Relaxed structures from a DFT study of Li on Ga's site next to interstitial H in Ga2O3 (C2/m)

They can include metastable forms and reference structures, such as a clean host or a free molecule. Learned potentials proposed many of the starting structures, and made any amorphous part.

A periodic cell (Ga67HLiO102, charge +1, net moment 2 μB), relaxed in HSE06:
171
Lattice="-3.3664 -4.563 -11.2802 -1.3865 -12.168 5.6401 -10.8923 6.084 -5.6401" pbc="T T T"
Ga -13.534 1.523 -15.312
O -13.111 -4.562 -13.487
O -13.12 -1.509 -13.506
O -13.147 1.523 -13.528
Ga -10.202 -3.05 -12.935
Ga -10.199 -0.002 -12.939
O -9.205 -4.563 -12.652
O -9.217 -1.524 -12.663
Ga -13.441 -6.078 -12.321
Ga -13.443 -3.037 -12.334
Ga -13.442 0.002 -12.337
O -11.556 -3.036 -11.651
O -11.558 0.013 -11.659
O -11.544 -6.079 -11.643
O -5.497 -4.558 -11.568
O -13.565 -7.596 -10.905
O -7.502 -6.115 -10.919
O -13.603 -4.564 -10.915
O -7.508 -3.003 -10.919
O -13.601 -1.517 -10.926
Ga -5.597 -6.036 -10.274
Ga -5.601 -3.081 -10.274
Ga -11.668 -10.647 -10.208
Ga -11.691 -7.592 -10.217
Ga -11.717 -4.56 -10.236
Ga -11.722 -1.52 -10.237
Ga -11.711 1.511 -10.24
O -3.595 -6.087 -10.121
O -9.795 -7.61 -9.894
O -9.81 -4.558 -9.899
O -9.817 -1.505 -9.91
O -9.802 1.529 -9.912
Ga -8.789 -9.121 -9.615
Ga -8.822 -6.08 -9.613
Ga -8.835 -3.028 -9.618
Ga -8.813 0.006 -9.626
O -12.04 -12.168 -9.075
O -12.036 -9.124 -9.07
O -5.863 -7.568 -9.094
O -12.043 -6.079 -9.062
O -12.056 -3.041 -9.077
O -5.87 -1.55 -9.096
O -12.061 0.005 -9.08
O -12.034 3.054 -9.078
O -5.871 -4.559 -9.041
O -8.352 0.002 -7.85
O -8.34 -12.175 -7.841
O -8.346 -9.122 -7.836
O -8.367 -6.082 -7.836
O -8.367 -3.043 -7.844
Ga -5.498 -13.653 -7.293
Ga -5.45 -10.632 -7.294
Ga -11.575 -9.129 -7.3
Ga -5.453 -7.593 -7.306
Ga -11.586 -6.084 -7.291
Ga -5.45 -4.56 -7.271
Ga -11.588 -3.042 -7.308
Ga -5.464 -1.526 -7.31
Ga -11.589 -0.005 -7.306
Ga -11.635 3.013 -7.303
O -4.469 -12.161 -7.009
O -10.595 -10.65 -7.008
O -4.464 -9.113 -7.012
O -10.61 -7.605 -6.969
O -4.454 -6.08 -7.018
O -10.615 -4.562 -6.969
O -4.459 -3.035 -7.016
O -10.605 -1.523 -7.01
O -10.606 1.521 -7.019
O -10.582 4.523 -6.868
Ga -8.7 -13.697 -6.688
Ga -8.681 -10.651 -6.683
Ga -8.686 -7.605 -6.678
Ga -8.693 -4.562 -6.683
Ga -2.557 -3.05 -6.698
Ga -8.691 -1.521 -6.691
Ga -8.686 1.518 -6.69
O -6.818 -13.682 -6.012
O -6.796 -10.642 -6
O -12.94 -9.127 -6.016
O -6.796 -7.598 -6.004
O -12.931 -6.093 -5.98
O -6.808 -4.568 -5.993
O -6.808 -1.532 -6.011
O -6.796 1.519 -6.008
O -8.851 -12.16 -5.273
O -8.853 -9.117 -5.268
O -8.861 -6.088 -5.258
O -2.707 -4.552 -5.289
O -8.864 -3.052 -5.267
O -2.713 -1.511 -5.264
O -8.855 -0.001 -5.28
O -8.816 3.036 -5.273
Ga -6.962 -12.175 -4.591
Ga -6.956 -9.129 -4.592
Ga -13.093 -7.636 -4.641
Ga -6.959 -6.089 -4.589
Ga -6.978 -3.053 -4.588
Ga -6.975 -0.007 -4.599
Ga -6.947 3.031 -4.579
O -4.982 -15.201 -4.474
O -5.039 -12.167 -4.275
O -5.041 -9.127 -4.263
O -5.04 -6.087 -4.272
O -5.061 -3.064 -4.284
O -11.186 -1.526 -4.268
O -5.064 -0.005 -4.291
O -11.178 1.521 -4.286
O -11.215 -7.598 -4.189
O -11.217 -4.575 -4.185
Ga -4.038 -13.674 -3.993
Ga -4.054 -10.646 -3.975
Ga -10.196 -9.124 -3.98
Ga -4.051 -7.607 -3.984
Ga -10.193 -6.086 -3.962
Ga -4.05 -4.57 -3.984
Ga -10.204 -3.046 -3.974
Ga -4.104 -1.539 -4
Ga -10.199 -0.003 -3.982
Ga -10.181 3.03 -4.002
O -7.296 -10.651 -3.435
O -7.29 -7.608 -3.428
O -7.305 -4.574 -3.424
O -7.3 -1.527 -3.435
O -7.292 1.513 -3.432
O -3.612 -13.699 -2.212
O -3.591 -10.658 -2.196
O -9.751 -9.113 -2.2
O -3.588 -7.607 -2.207
O -9.774 -6.083 -2.178
O -3.587 -4.553 -2.212
O -9.756 -3.052 -2.195
O -3.577 -1.5 -2.24
O -3.582 1.503 -2.232
Ga -6.839 -10.652 -1.661
Ga -6.795 -7.61 -1.664
Ga -6.799 -4.565 -1.664
Ga -6.834 -1.515 -1.659
O -5.856 -12.176 -1.375
O -5.833 -9.141 -1.367
O -5.82 -6.086 -1.37
O -5.837 -3.033 -1.386
O -11.969 -4.517 -1.22
Ga -3.928 -9.125 -1.053
Ga -3.937 -3.028 -1.053
Ga -3.951 -12.174 -1.045
Ga -9.975 -7.609 -1.012
Ga -3.912 -6.078 -1.049
Ga -9.976 -4.556 -1.008
Ga -3.921 0.002 -1.024
O -2.04 -9.135 -0.363
O -8.135 -7.605 -0.361
O -2.037 -6.085 -0.365
O -8.134 -4.561 -0.357
O -2.06 -3.042 -0.377
O -4.095 -10.668 0.384
O -4.08 -7.618 0.368
O -10.174 -6.082 0.364
O -4.087 -4.563 0.365
Ga -2.202 -10.618 1.007
Ga -2.205 -4.547 1.048
Ga -2.202 -7.589 1.051
O -6.43 -9.113 1.365
O -6.404 -6.083 1.379
Ga -5.483 -10.644 1.646
Ga -5.422 -7.605 1.665
O -2.523 -9.136 2.212
O -2.539 -6.072 2.208
O -2.529 -12.172 2.254
H -3.446 -12.181 2.553
Li -2.096 -12.164 4.175

A periodic cell (Ga67HLiO102, net moment 1 μB), relaxed in HSE06:
171
Lattice="-3.3664 -4.563 -11.2802 -1.3865 -12.168 5.6401 -10.8923 6.084 -5.6401" pbc="T T T"
Ga -13.551 1.529 -15.247
O -13.109 -4.56 -13.482
O -13.116 -1.51 -13.476
O -13.141 1.55 -13.462
Ga -10.209 -3.043 -12.949
Ga -10.201 -0.007 -12.939
O -9.213 -4.569 -12.659
O -9.213 -1.528 -12.646
Ga -13.438 -6.082 -12.329
Ga -13.441 -3.038 -12.323
Ga -13.441 0.012 -12.322
O -11.54 -6.088 -11.657
O -5.412 -4.576 -11.651
O -11.549 -3.045 -11.644
O -11.548 -0.006 -11.645
O -13.594 -7.604 -10.926
O -7.466 -6.084 -10.933
O -13.602 -4.568 -10.911
O -7.463 -3.046 -10.904
O -13.604 -1.522 -10.912
Ga -11.702 -10.65 -10.234
Ga -11.706 -7.605 -10.239
Ga -5.558 -6.078 -10.235
Ga -11.712 -4.562 -10.239
Ga -5.573 -3.036 -10.225
Ga -11.715 -1.518 -10.236
Ga -11.698 1.529 -10.232
O -9.782 -7.613 -9.951
O -3.649 -6.077 -9.901
O -9.796 -4.565 -9.921
O -9.8 -1.517 -9.911
O -9.794 1.522 -9.9
Ga -8.81 -9.135 -9.615
Ga -8.814 -6.087 -9.629
Ga -8.822 -3.04 -9.619
Ga -8.806 0.001 -9.623
O -12.056 -12.162 -9.071
O -12.025 -9.128 -9.081
O -5.904 -7.599 -9.082
O -12.033 -6.087 -9.085
O -5.897 -4.558 -9.066
O -12.048 -3.041 -9.078
O -12.051 0.008 -9.075
O -5.893 -1.535 -9.048
O -12.063 3.057 -9.045
O -8.359 -6.092 -7.855
O -8.348 -0.001 -7.851
O -8.337 -12.171 -7.844
O -8.349 -9.126 -7.844
O -8.368 -3.047 -7.847
Ga -5.457 -13.681 -7.293
Ga -5.451 -10.645 -7.296
Ga -11.571 -9.139 -7.303
Ga -5.451 -7.604 -7.302
Ga -11.597 -6.087 -7.303
Ga -5.471 -4.572 -7.285
Ga -11.605 -3.044 -7.298
Ga -5.468 -1.515 -7.259
Ga -11.594 -0.001 -7.301
Ga -11.54 3.033 -7.285
O -4.463 -12.165 -7.013
O -10.585 -10.662 -7.012
O -4.464 -9.123 -7.011
O -10.6 -7.607 -7.022
O -4.472 -6.081 -6.999
O -10.613 -4.564 -7.02
O -10.613 -1.522 -7.014
O -10.586 1.506 -7.002
O -10.587 4.57 -6.988
O -4.518 -3.051 -6.824
Ga -8.683 -13.689 -6.699
Ga -8.677 -10.652 -6.685
Ga -8.691 -7.608 -6.682
Ga -8.714 -4.575 -6.701
Ga -8.705 -1.514 -6.698
Ga -8.671 1.524 -6.689
Ga -2.526 -2.995 -6.65
O -6.799 -13.698 -5.994
O -6.798 -10.645 -6.003
O -12.894 -9.169 -5.998
O -6.798 -7.603 -6.006
O -12.911 -6.055 -5.994
O -6.835 -4.58 -6.012
O -6.843 -1.551 -6.011
O -6.817 1.555 -6.022
O -2.641 -1.527 -5.355
O -8.842 -12.176 -5.27
O -8.851 -9.124 -5.276
O -8.863 -6.092 -5.275
O -2.69 -4.572 -5.263
O -8.905 -3.059 -5.284
O -8.843 0 -5.277
O -8.851 3.059 -5.278
Ga -6.96 -12.172 -4.574
Ga -6.959 -9.131 -4.59
Ga -13.129 -7.603 -4.621
Ga -6.959 -6.088 -4.6
Ga -7.064 -3.04 -4.627
Ga -6.943 0.009 -4.574
Ga -6.959 3.038 -4.587
O -5.07 -3.087 -4.395
O -5.053 -15.214 -4.257
O -5.047 -12.17 -4.29
O -5.043 -9.138 -4.268
O -11.205 -7.606 -4.27
O -5.037 -6.089 -4.266
O -11.212 -4.571 -4.252
O -11.192 -1.506 -4.271
O -5.126 0.028 -4.306
O -11.175 1.528 -4.269
Li -4.118 -1.448 -4.184
Ga -4.058 -13.689 -4
Ga -4.053 -10.659 -3.965
Ga -10.202 -9.116 -3.986
Ga -4.058 -7.62 -3.977
Ga -10.214 -6.088 -3.983
Ga -4.008 -4.594 -3.98
Ga -10.239 -3.043 -3.975
Ga -10.183 0.005 -3.982
Ga -10.183 3.048 -3.975
O -7.298 -10.646 -3.43
O -7.288 -7.603 -3.435
O -7.281 -4.558 -3.445
O -7.333 -1.548 -3.443
O -7.364 1.541 -3.421
H -2.706 -1.527 -2.571
O -3.59 -13.699 -2.244
O -3.601 -10.669 -2.191
O -9.749 -9.115 -2.211
O -3.599 -7.617 -2.201
O -9.743 -6.078 -2.208
O -3.613 -4.557 -2.205
O -9.742 -3.039 -2.212
O -3.609 -1.532 -2.233
O -3.605 1.517 -2.205
Ga -6.833 -7.605 -1.658
Ga -6.829 -4.56 -1.667
Ga -6.84 -1.519 -1.685
Ga -6.838 -10.647 -1.649
O -5.815 -3.032 -1.453
O -5.855 -12.171 -1.398
O -5.848 -9.125 -1.367
O -5.845 -6.08 -1.373
O -11.981 -4.545 -1.351
Ga -3.943 -12.209 -1.012
Ga -3.937 -9.151 -1.034
Ga -10.059 -7.6 -1.041
Ga -3.935 -6.104 -1.044
Ga -10.062 -4.556 -1.048
Ga -3.936 -3.071 -1.001
Ga -3.951 0.038 -1.026
O -2.049 -9.117 -0.358
O -8.179 -7.59 -0.365
O -2.049 -6.071 -0.368
O -8.169 -4.555 -0.375
O -2.034 -3.032 -0.377
O -4.104 -10.646 0.38
O -4.097 -7.601 0.367
O -10.229 -6.068 0.372
O -4.094 -4.558 0.366
Ga -2.236 -10.661 1.059
Ga -2.212 -7.608 1.05
Ga -2.192 -4.567 1.053
O -6.441 -9.13 1.384
O -6.422 -6.094 1.369
Ga -5.498 -10.711 1.651
Ga -5.443 -7.625 1.663
O -2.571 -12.193 2.244
O -2.539 -9.126 2.213
O -2.544 -6.079 2.206
Ga -2.048 -12.152 4.002

A periodic cell (Ga67HLiO102, charge -1), relaxed in HSE06:
171
Lattice="-3.3664 -4.563 -11.2802 -1.3865 -12.168 5.6401 -10.8923 6.084 -5.6401" pbc="T T T"
Ga -13.554 -1.511 -15.25
Ga -13.557 1.532 -15.241
O -13.121 -4.551 -13.476
O -13.12 -1.504 -13.471
O -13.107 1.541 -13.468
Ga -10.21 -3.046 -12.954
Ga -10.213 -0.008 -12.939
O -9.214 -4.569 -12.658
O -9.218 -1.527 -12.651
Ga -13.436 -6.079 -12.328
Ga -13.446 -3.03 -12.318
Ga -13.451 0.025 -12.309
O -11.543 -6.081 -11.654
O -5.412 -4.571 -11.655
O -11.549 -3.044 -11.646
O -11.553 -0.01 -11.641
O -13.596 -7.6 -10.924
O -7.47 -6.087 -10.935
O -13.604 -4.562 -10.908
O -7.464 -3.042 -10.913
O -13.607 -1.523 -10.907
Ga -11.707 -10.65 -10.236
Ga -11.708 -7.604 -10.24
Ga -5.569 -6.08 -10.239
Ga -11.709 -4.562 -10.243
Ga -5.573 -3.035 -10.219
Ga -11.715 -1.517 -10.237
Ga -11.736 1.533 -10.226
O -9.792 -7.614 -9.923
O -3.656 -6.075 -9.901
O -9.793 -4.563 -9.923
O -9.799 -1.519 -9.916
O -9.814 1.524 -9.902
Ga -8.813 -9.137 -9.617
Ga -8.814 -6.089 -9.631
Ga -8.816 -3.039 -9.621
Ga -8.818 0.007 -9.626
O -12.053 -12.166 -9.076
O -12.03 -9.129 -9.082
O -5.907 -7.602 -9.08
O -12.028 -6.082 -9.083
O -5.916 -4.566 -9.081
O -12.038 -3.042 -9.076
O -5.913 -1.519 -9.069
O -12.042 0.001 -9.07
O -12.073 3.066 -9.042
O -8.366 -6.097 -7.857
O -8.356 -3.047 -7.854
O -8.359 0.002 -7.855
O -8.343 -12.168 -7.849
O -8.355 -9.131 -7.844
Ga -5.454 -13.679 -7.298
Ga -5.451 -10.642 -7.295
Ga -11.593 -9.139 -7.301
Ga -5.458 -7.598 -7.299
Ga -11.589 -6.083 -7.302
Ga -5.462 -4.557 -7.294
Ga -11.59 -3.045 -7.298
Ga -5.458 -1.518 -7.275
Ga -11.585 -0.007 -7.298
Ga -11.554 3.033 -7.283
O -4.466 -3.042 -7.055
O -4.463 -12.162 -7.01
O -10.599 -10.66 -7.016
O -4.47 -9.118 -7.007
O -10.61 -7.613 -7.019
O -4.472 -6.079 -7.009
O -10.597 -4.563 -7.017
O -10.598 -1.525 -7.01
O -10.593 1.51 -7.001
O -10.597 4.568 -6.986
Ga -8.686 -13.689 -6.704
Ga -8.69 -10.652 -6.685
Ga -8.698 -7.608 -6.684
Ga -8.688 -4.568 -6.691
Ga -2.559 -2.997 -6.655
Ga -8.679 -1.522 -6.687
Ga -8.675 1.522 -6.69
O -6.802 -13.691 -6.006
O -6.801 -10.646 -6.005
O -12.909 -9.165 -5.993
O -6.805 -7.617 -6.007
O -12.905 -6.046 -5.994
O -6.827 -4.609 -6.029
O -6.828 -1.521 -6.025
O -6.819 1.566 -6.028
O -2.653 -1.52 -5.363
O -8.854 -12.168 -5.278
O -8.862 -9.131 -5.276
O -8.869 -6.106 -5.281
O -2.718 -4.569 -5.26
O -8.851 -3.056 -5.284
O -8.845 0.013 -5.283
O -8.857 3.062 -5.276
Ga -6.964 -12.168 -4.582
Ga -6.962 -9.127 -4.592
Ga -13.142 -7.602 -4.628
Ga -6.965 -6.082 -4.595
Ga -6.948 -3.044 -4.576
Ga -6.944 -0.003 -4.575
Ga -6.957 3.035 -4.592
O -5.046 -15.209 -4.29
O -5.047 -12.165 -4.29
O -5.044 -9.128 -4.265
O -11.213 -7.601 -4.27
O -5.056 -6.085 -4.258
O -11.192 -4.558 -4.255
O -5.133 -3.078 -4.308
O -11.172 -1.514 -4.269
O -5.129 0.029 -4.307
O -11.176 1.528 -4.266
Li -4.202 -1.525 -4.205
Ga -4.058 -13.686 -3.994
Ga -4.057 -10.65 -3.963
Ga -10.217 -9.117 -3.989
Ga -4.065 -7.595 -3.975
Ga -10.211 -6.087 -3.983
Ga -4.114 -4.499 -3.991
Ga -10.185 -3.042 -3.983
Ga -10.176 0.006 -3.98
O -7.299 -10.643 -3.434
O -7.302 -7.611 -3.435
O -7.367 -4.59 -3.427
O -7.391 -1.522 -3.43
O -7.366 1.544 -3.425
H -2.73 -1.528 -2.606
O -3.556 -13.688 -2.249
O -3.598 -10.663 -2.191
O -9.762 -9.116 -2.213
O -3.596 -7.619 -2.201
O -9.759 -6.085 -2.203
O -3.607 -4.568 -2.206
O -9.745 -3.038 -2.204
O -3.612 -1.526 -2.218
O -3.605 1.518 -2.21
Ga -6.839 -10.646 -1.652
Ga -6.835 -7.604 -1.662
Ga -6.838 -4.564 -1.678
Ga -6.839 -1.523 -1.695
O -5.848 -12.165 -1.411
O -5.848 -9.123 -1.369
O -5.848 -6.083 -1.369
O -11.981 -4.545 -1.364
O -5.847 -3.039 -1.378
Ga -3.93 -6.096 -1.06
Ga -3.941 -12.21 -1.016
Ga -3.935 -9.147 -1.033
Ga -10.069 -7.603 -1.038
Ga -10.064 -4.557 -1.047
Ga -3.949 -3.084 -1.027
Ga -3.949 0.035 -1.03
O -2.038 -9.116 -0.361
O -8.182 -7.593 -0.368
O -2.039 -6.079 -0.364
O -8.177 -4.562 -0.37
O -2.04 -3.037 -0.372
O -4.097 -10.64 0.377
O -4.091 -7.602 0.365
O -10.236 -6.073 0.373
O -4.092 -4.565 0.372
Ga -2.197 -7.608 1.045
Ga -2.221 -10.655 1.054
Ga -2.196 -4.565 1.051
O -6.436 -9.135 1.379
O -6.425 -6.097 1.368
Ga -5.493 -10.72 1.645
Ga -5.441 -7.627 1.655
O -2.565 -12.185 2.237
O -2.534 -9.122 2.208
O -2.534 -6.083 2.206
Ga -2.052 -12.152 3.998

A periodic cell (Ga67HLiO102, charge +1, net moment 2 μB), relaxed in DD-r2SCAN (26.5% exact exchange):
171
Lattice="-3.3153 -4.5262 -11.2031 -1.3831 -12.0698 5.6015 -10.7797 6.0349 -5.6015" pbc="T T T"
Ga -13.387 1.51 -15.2
O -12.957 -4.528 -13.395
O -12.96 -1.5 -13.412
O -12.981 1.51 -13.43
Ga -10.086 -0.004 -12.854
Ga -10.088 -3.027 -12.849
O -9.092 -4.528 -12.57
O -9.106 -1.513 -12.582
Ga -13.292 0.001 -12.255
Ga -13.294 -6.031 -12.237
Ga -13.293 -3.014 -12.25
O -11.414 -6.034 -11.56
O -11.423 -3.016 -11.568
O -11.424 0.009 -11.575
O -5.414 -4.522 -11.487
O -13.456 -1.507 -10.855
O -13.429 -7.545 -10.84
O -7.409 -6.064 -10.85
O -13.459 -4.531 -10.846
O -7.416 -2.982 -10.85
Ga -5.516 -5.987 -10.196
Ga -11.589 -4.526 -10.169
Ga -5.519 -3.057 -10.196
Ga -11.594 -1.51 -10.17
Ga -11.584 1.495 -10.177
Ga -11.544 -10.561 -10.14
Ga -11.565 -7.532 -10.15
O -3.557 -6.037 -10.015
O -9.686 -7.549 -9.824
O -9.7 -4.524 -9.829
O -9.707 -1.496 -9.84
O -9.694 1.516 -9.843
Ga -8.684 -9.048 -9.55
Ga -8.724 -3.007 -9.554
Ga -8.707 0.004 -9.561
Ga -8.712 -6.032 -9.548
O -11.922 -12.069 -9.015
O -11.916 -9.051 -9.011
O -5.81 -7.511 -9.03
O -11.924 -6.032 -9.002
O -5.827 -4.523 -8.976
O -11.933 -3.019 -9.016
O -5.817 -1.534 -9.032
O -11.937 0.002 -9.019
O -11.921 3.024 -9.026
O -8.236 -12.081 -7.789
O -8.245 -9.051 -7.784
O -8.268 -6.036 -7.782
O -8.268 -3.02 -7.79
O -8.254 0.002 -7.797
Ga -5.457 -13.53 -7.259
Ga -11.459 -9.058 -7.254
Ga -5.395 -7.532 -7.257
Ga -11.47 -3.02 -7.261
Ga -5.406 -1.514 -7.262
Ga -11.47 -0.009 -7.259
Ga -11.535 2.975 -7.268
Ga -5.391 -10.544 -7.246
Ga -11.47 -6.037 -7.244
Ga -5.393 -4.524 -7.223
O -4.416 -12.065 -6.968
O -10.481 -10.567 -6.966
O -4.407 -9.039 -6.967
O -4.4 -6.031 -6.97
O -4.405 -3.011 -6.969
O -10.49 -1.513 -6.965
O -10.494 1.509 -6.977
O -10.497 -7.546 -6.924
O -10.502 -4.528 -6.923
O -10.467 4.488 -6.889
Ga -2.52 -3.027 -6.655
Ga -8.606 -13.59 -6.64
Ga -8.586 -10.568 -6.638
Ga -8.592 -7.546 -6.633
Ga -8.598 -4.527 -6.638
Ga -8.596 -1.51 -6.646
Ga -8.594 1.508 -6.644
O -6.738 -13.574 -5.967
O -6.719 -10.557 -5.956
O -12.804 -9.054 -5.973
O -6.72 -7.538 -5.959
O -6.732 -1.519 -5.966
O -6.722 1.509 -5.963
O -12.795 -6.043 -5.936
O -6.732 -4.532 -5.947
O -2.675 -4.518 -5.257
O -8.761 -12.064 -5.243
O -8.763 -9.044 -5.237
O -8.772 -6.04 -5.227
O -8.774 -3.028 -5.236
O -2.683 -1.5 -5.233
O -8.767 0 -5.249
O -8.735 3.021 -5.247
Ga -6.89 -12.077 -4.559
Ga -6.883 -9.056 -4.562
Ga -12.964 -7.575 -4.614
Ga -6.887 -6.04 -4.559
Ga -6.907 -3.029 -4.558
Ga -6.905 -0.007 -4.569
Ga -6.879 3.007 -4.55
O -4.941 -15.081 -4.407
O -5.012 -0.005 -4.259
O -11.068 1.51 -4.253
O -4.987 -12.071 -4.243
O -4.988 -9.055 -4.232
O -4.988 -6.039 -4.238
O -5.009 -3.042 -4.25
O -11.076 -1.514 -4.236
O -11.106 -7.538 -4.15
O -11.108 -4.538 -4.146
Ga -3.995 -13.572 -3.962
Ga -10.087 -9.052 -3.953
Ga -4 -7.547 -3.958
Ga -3.999 -4.534 -3.957
Ga -4.056 -1.528 -3.974
Ga -10.092 -0.002 -3.955
Ga -10.08 3.013 -3.97
Ga -4.004 -10.563 -3.948
Ga -10.085 -6.037 -3.937
Ga -10.095 -3.021 -3.947
O -7.231 -10.565 -3.412
O -7.224 -7.547 -3.404
O -7.24 -4.538 -3.401
O -7.234 -1.515 -3.412
O -7.228 1.502 -3.41
O -3.563 -13.586 -2.195
O -3.545 -10.573 -2.182
O -9.642 -9.04 -2.187
O -3.542 -7.545 -2.194
O -9.658 -6.034 -2.168
O -3.537 -4.514 -2.197
O -9.647 -3.028 -2.182
O -3.531 -1.488 -2.227
O -3.535 1.49 -2.22
Ga -6.779 -10.566 -1.651
Ga -6.729 -7.548 -1.654
Ga -6.734 -4.528 -1.655
Ga -6.772 -1.503 -1.649
O -5.799 -12.078 -1.369
O -5.774 -9.069 -1.361
O -5.758 -6.036 -1.365
O -5.777 -3.008 -1.38
O -11.851 -4.483 -1.281
Ga -3.912 -12.076 -1.039
Ga -3.887 -9.052 -1.048
Ga -9.867 -7.546 -1.01
Ga -3.871 -6.028 -1.044
Ga -9.868 -4.521 -1.005
Ga -3.896 -3.001 -1.043
Ga -3.876 0.001 -1.014
O -2.017 -9.062 -0.36
O -8.051 -7.541 -0.354
O -2.013 -6.036 -0.361
O -8.05 -4.526 -0.35
O -2.034 -3.017 -0.371
O -10.093 -6.033 0.349
O -4.061 -10.582 0.375
O -4.046 -7.554 0.358
O -4.05 -4.526 0.357
Ga -2.185 -10.534 0.995
Ga -2.184 -7.526 1.035
Ga -2.187 -4.51 1.042
O -6.376 -9.038 1.358
O -6.348 -6.035 1.373
Ga -5.431 -10.557 1.633
Ga -5.368 -7.544 1.652
O -2.523 -12.075 2.23
O -2.52 -9.06 2.185
O -2.527 -6.025 2.191
H -3.432 -12.085 2.538
Li -2.105 -12.067 4.123

A periodic cell (Ga67HLiO102, net moment 1 μB), relaxed in DD-r2SCAN (26.5% exact exchange):
171
Lattice="-3.3153 -4.5262 -11.2031 -1.3831 -12.0698 5.6015 -10.7797 6.0349 -5.6015" pbc="T T T"
Ga -13.39 -1.502 -15.149
Ga -13.392 1.517 -15.141
O -12.955 -4.522 -13.389
O -12.961 -1.498 -13.383
O -12.979 1.535 -13.371
Ga -10.096 -3.018 -12.861
Ga -10.089 -0.006 -12.849
O -9.103 -4.531 -12.573
O -9.104 -1.515 -12.561
Ga -13.289 -6.032 -12.243
Ga -13.292 -3.013 -12.237
Ga -13.293 0.012 -12.238
O -11.409 -6.038 -11.573
O -5.339 -4.538 -11.568
O -11.418 -3.019 -11.56
O -11.417 -0.005 -11.56
O -13.45 -7.542 -10.853
O -7.38 -6.036 -10.862
O -13.458 -4.53 -10.839
O -7.377 -3.02 -10.834
O -13.461 -1.509 -10.839
Ga -11.576 -10.564 -10.163
Ga -11.58 -7.543 -10.168
Ga -5.49 -6.029 -10.165
Ga -11.585 -4.524 -10.169
Ga -5.505 -3.011 -10.154
Ga -11.589 -1.505 -10.165
Ga -11.571 1.519 -10.164
O -9.674 -7.55 -9.88
O -3.6 -6.027 -9.83
O -9.688 -4.528 -9.85
O -9.694 -1.503 -9.838
O -9.687 1.51 -9.827
Ga -8.708 -6.037 -9.561
Ga -8.717 -3.015 -9.552
Ga -8.702 0.001 -9.556
Ga -8.706 -9.062 -9.546
O -11.935 -12.065 -9.008
O -11.903 -9.054 -9.018
O -5.841 -7.537 -9.019
O -11.911 -6.037 -9.022
O -5.839 -4.523 -9.006
O -11.927 -3.016 -9.014
O -5.834 -1.52 -8.988
O -11.934 0.01 -9.011
O -11.941 3.031 -8.98
O -8.238 -12.071 -7.789
O -8.25 -9.051 -7.789
O -8.257 -6.042 -7.8
O -8.268 -3.023 -7.793
O -8.247 -0.002 -7.796
Ga -11.459 -9.064 -7.252
Ga -5.393 -7.541 -7.251
Ga -11.484 -6.038 -7.252
Ga -11.48 -0.002 -7.25
Ga -5.399 -13.569 -7.242
Ga -5.392 -10.558 -7.244
Ga -5.408 -4.529 -7.239
Ga -11.488 -3.02 -7.248
Ga -5.404 -1.506 -7.212
Ga -11.423 3.008 -7.232
O -4.407 -12.066 -6.966
O -10.474 -10.574 -6.965
O -4.409 -9.048 -6.964
O -10.488 -7.545 -6.976
O -4.416 -6.03 -6.954
O -10.5 -4.528 -6.974
O -10.5 -1.51 -6.969
O -10.473 1.492 -6.956
O -10.473 4.533 -6.942
O -4.452 -3.026 -6.81
Ga -8.589 -13.577 -6.651
Ga -8.618 -4.537 -6.654
Ga -8.61 -1.502 -6.652
Ga -8.584 -10.565 -6.637
Ga -8.597 -7.545 -6.635
Ga -2.5 -2.97 -6.608
Ga -8.577 1.511 -6.642
O -6.722 -10.558 -5.956
O -12.765 -9.092 -5.952
O -6.721 -7.54 -5.959
O -6.751 -4.534 -5.962
O -6.762 -1.544 -5.962
O -6.74 1.541 -5.976
O -6.723 -13.586 -5.949
O -12.78 -6.007 -5.947
O -8.82 -3.035 -5.252
O -2.616 -1.515 -5.318
O -8.753 -12.076 -5.238
O -8.762 -9.049 -5.242
O -8.772 -6.04 -5.242
O -2.662 -4.532 -5.231
O -8.753 -0.002 -5.245
O -8.761 3.034 -5.245
Ga -6.888 -9.057 -4.558
Ga -13.001 -7.543 -4.589
Ga -6.886 -6.037 -4.568
Ga -7.002 -3.015 -4.59
Ga -6.888 3.012 -4.556
Ga -6.889 -12.073 -4.542
Ga -6.875 0.007 -4.544
O -4.994 -12.071 -4.256
O -5.019 -3.06 -4.305
O -5.074 0.028 -4.269
O -4.999 -15.091 -4.228
O -4.991 -9.065 -4.234
O -11.095 -7.544 -4.238
O -4.982 -6.038 -4.23
O -11.102 -4.535 -4.22
O -11.082 -1.493 -4.237
O -11.064 1.516 -4.236
Li -4.062 -1.428 -4.141
Ga -4.008 -13.578 -3.97
Ga -10.095 -9.042 -3.957
Ga -10.106 -6.039 -3.955
Ga -10.074 0.005 -3.953
Ga -4.003 -10.573 -3.936
Ga -4.009 -7.56 -3.947
Ga -3.944 -4.566 -3.939
Ga -10.134 -3.018 -3.945
O -7.233 -10.559 -3.405
O -7.22 -7.54 -3.411
O -7.22 -4.521 -3.419
O -7.273 -1.534 -3.417
O -7.297 1.527 -3.398
H -2.669 -1.516 -2.567
O -3.538 -13.585 -2.227
O -3.555 -10.582 -2.175
O -9.646 -9.042 -2.195
O -3.554 -7.555 -2.184
O -9.64 -6.029 -2.192
O -3.56 -4.523 -2.18
O -9.639 -3.015 -2.196
O -3.561 -1.52 -2.215
O -3.558 1.507 -2.189
Ga -6.768 -4.523 -1.655
Ga -6.778 -1.506 -1.673
Ga -6.776 -10.561 -1.638
Ga -6.77 -7.543 -1.646
O -5.755 -3.008 -1.452
O -5.795 -12.072 -1.391
O -5.789 -9.051 -1.359
O -5.786 -6.03 -1.365
O -11.863 -4.507 -1.345
Ga -3.905 -12.11 -1.003
Ga -3.897 -9.077 -1.026
Ga -9.961 -7.539 -1.033
Ga -3.896 -6.056 -1.029
Ga -9.964 -4.519 -1.039
Ga -3.895 -3.046 -0.991
Ga -3.909 0.038 -1.02
O -8.099 -7.53 -0.358
O -2.026 -6.023 -0.357
O -8.09 -4.518 -0.368
O -2.011 -3.008 -0.368
O -2.026 -9.044 -0.35
O -4.069 -10.559 0.374
O -4.062 -7.54 0.363
O -10.136 -6.02 0.366
O -4.059 -4.521 0.363
Ga -2.195 -7.546 1.045
Ga -2.176 -4.529 1.048
Ga -2.219 -10.575 1.053
O -6.384 -9.059 1.378
O -6.366 -6.045 1.364
Ga -5.441 -10.626 1.642
Ga -5.391 -7.565 1.654
O -2.557 -12.095 2.23
O -2.527 -9.052 2.199
O -2.532 -6.03 2.194
Ga -2.039 -12.053 3.976
